Relaxed structures: Pm-3m SmRh(100) on Im-3m Mo(100)

4 cells of SmRh(100) on 5 of Mo(100), with [001] along [02-1]; the film is strained by +1.5% and +1.5% in the plane and −1.2% along its normal. The learned potential PET-MAD placed the film on the substrate, for up to three pairs of terminations. DFT then relaxed up to 6 Å on each side of the interface, with the rest of the substrate held and the rest of the film rigid, and the same atoms of each slab alone.

The interface (40 Mo, 16 Rh and 16 Sm atoms), relaxed in r2SCAN+rVV10:
72
Lattice="3.1488 6.2976 0 -6.2976 3.1488 0 0 0 38.4" pbc="T T F"
Mo -1.565 1.579 7.327
Mo -4.713 4.728 7.327
Mo -1.565 4.728 7.327
Mo 1.584 4.728 7.327
Mo -1.565 7.877 7.327
Mo -6.295 3.149 8.68
Mo -3.146 3.149 8.68
Mo 0.003 3.149 8.68
Mo -3.146 6.298 8.68
Mo 0.003 6.298 8.68
Mo -1.572 1.576 10.34
Mo -4.721 4.724 10.34
Mo -1.572 4.724 10.34
Mo 1.577 4.724 10.34
Mo -1.572 7.873 10.34
Mo 0 0 11.873
Mo -3.149 3.149 11.873
Mo 0 3.149 11.873
Mo -3.149 6.298 11.873
Mo 0 6.298 11.873
Mo -1.573 1.57 13.476
Mo -4.723 4.724 13.475
Mo -1.576 4.73 13.476
Mo 1.568 4.723 13.476
Mo -1.569 7.875 13.476
Mo -0.017 3.137 15.013
Mo -3.133 3.161 15.014
Mo -3.162 6.314 15.014
Mo 0 6.298 14.994
Mo -3.137 9.431 15.013
Mo -1.587 1.536 16.604
Mo -4.724 4.725 16.635
Mo 1.535 4.737 16.603
Mo -1.564 4.764 16.603
Mo -1.536 7.862 16.604
Mo -0.002 6.297 18.036
Mo -0.169 2.924 18.122
Mo -2.981 3.378 18.123
Mo -3.378 6.466 18.123
Mo -2.923 9.282 18.123
Rh -1.318 1.053 19.622
Rh 1.048 4.464 19.628
Rh -1.837 5.251 19.628
Rh -1.054 8.133 19.621
Sm -4.723 4.725 20.858
Sm -1.573 3.151 21.344
Sm -3.15 7.875 21.344
Sm 0 6.302 21.554
Rh -0.715 0.827 23.022
Rh -3.973 2.437 23.022
Rh 0.824 3.869 23.02
Rh -2.433 5.476 23.02
Sm -1.575 3.152 24.689
Sm -4.723 4.727 24.689
Sm 0 6.301 24.689
Sm -3.149 7.876 24.689
Rh -0.787 0.791 26.403
Rh -3.936 2.365 26.403
Rh 0.787 3.94 26.403
Rh -2.362 5.514 26.403
Sm -1.571 3.153 28.013
Sm -4.72 4.727 28.013
Sm 0.003 6.302 28.013
Sm -3.146 7.876 28.013
Rh -0.789 0.785 29.775
Rh -3.938 2.36 29.775
Rh 0.785 3.934 29.775
Rh -2.364 5.509 29.775
Sm -1.573 3.145 31.264
Sm -4.722 4.72 31.264
Sm 0.001 6.294 31.264
Sm -3.147 7.868 31.264

The strained slab of Pm-3m SmRh(100) alone (16 Rh and 16 Sm atoms), relaxed in r2SCAN+rVV10:
32
Lattice="3.1488 6.2976 0 -6.2976 3.1488 0 0 0 25.6" pbc="T T F"
Rh -0.787 0.793 7.318
Rh -3.935 2.368 7.318
Rh 0.788 3.942 7.318
Rh -2.361 5.516 7.318
Sm -1.574 3.155 8.363
Sm -4.723 4.729 8.363
Sm 0.001 6.304 8.363
Sm -3.148 7.878 8.363
Rh -0.786 0.793 10.201
Rh -3.935 2.368 10.201
Rh 0.788 3.942 10.201
Rh -2.361 5.517 10.201
Sm -1.573 3.155 11.745
Sm -4.722 4.73 11.745
Sm 0.001 6.304 11.745
Sm -3.148 7.879 11.745
Rh -0.786 0.794 13.459
Rh -3.935 2.368 13.459
Rh 0.788 3.943 13.459
Rh -2.361 5.517 13.459
Sm -1.57 3.156 15.069
Sm -4.719 4.73 15.069
Sm 0.004 6.305 15.069
Sm -3.144 7.879 15.069
Rh -0.788 0.788 16.831
Rh -3.937 2.363 16.831
Rh 0.786 3.937 16.831
Rh -2.363 5.512 16.831
Sm -1.572 3.148 18.32
Sm -4.721 4.723 18.32
Sm 0.003 6.297 18.32
Sm -3.146 7.871 18.32
